Relaxed structures from a DFT study of the gas-phase oxidative addition Ru(CO)3 + SiH2Cl2 → RuH(SiHCl2)(CO)3

They can include metastable forms and fragments. Learned potentials proposed many of the starting structures.

A free molecule (3 C, 2 Cl, 2 H, 3 O, 1 Ru and 1 Si atoms, singlet), relaxed in ωB97X-D3(BJ):
12
pbc="F F F"
Ru -0.191 -0.824 -0.551
C 0.303 -1.946 0.963
O 0.658 -2.607 1.814
C -1.975 -0.293 0.092
O -2.974 0.068 0.497
C -0.171 0.256 -2.171
O -0.088 0.866 -3.124
Cl -0.094 2.739 -0.08
Si 0.71 0.944 0.556
H 2.173 1.116 0.453
Cl 0.313 0.861 2.583
H 1.336 -1.18 -1.031
